Relaxed surfaces of Y2ZrBe2O7 (P-421m)

Miller indices refer to the conventional cell with roughly a = 7.6 Å, c = 4.8 Å. A slab's termination, or an adsorbate's site, needn't be the most stable one. Unless it was free, the lattice is the bulk crystal's, which may come from another functional.

A (100) slab (8 Be, 28 O, 8 Y and 4 Zr atoms), relaxed in r2SCAN with the first 16 atoms held:
48
Lattice="4.9421 0 0 0 7.5635 0 0 0 29.382" pbc="T T F"
O 3.677 1.368 12.198
Zr 0 0 12.8
O 3.938 3.782 12.8
O 3.677 6.195 13.402
Be 4.519 4.809 13.827
O 1.142 4.984 14.002
Y 2.545 2.519 14.063
O 1.265 0.602 14.168
O 3.677 4.384 15.213
Y 2.397 6.301 15.319
O 3.8 1.202 15.38
Be 0.423 1.027 15.555
O 1.265 2.413 15.98
O 1.004 0 16.582
Zr 0 3.782 16.582
O 1.265 5.15 17.184
O 3.965 4.811 7.454
Y 2.841 6.425 8.267
O 3.53 0.892 8.502
Be 0.079 1.059 8.476
O 0.894 2.347 8.632
O 0.944 7.427 8.844
Zr 4.798 3.989 8.971
O 1.436 5.085 9.587
Be 0.539 6.431 9.995
O 3.967 5.947 10.141
Y 2.243 1.473 10.25
O 3.639 3.203 10.405
O 1.256 7.003 11.358
Y 2.453 4.913 11.613
O 1.173 2.746 11.781
Be 4.52 2.786 11.774
O 3.769 6.528 17.601
Be 0.422 6.568 17.608
Y 2.489 1.132 17.769
O 3.686 3.222 18.024
O 1.303 6.984 18.977
Y 2.699 5.254 19.132
O 0.975 2.166 19.241
Be 4.403 2.649 19.387
O 3.506 1.303 19.795
Zr 0.144 0.207 20.411
O 3.998 3.645 20.538
O 4.049 6.129 20.75
O 1.412 4.674 20.88
Be 4.863 4.841 20.906
Y 2.101 2.643 21.115
O 0.977 1.029 21.928
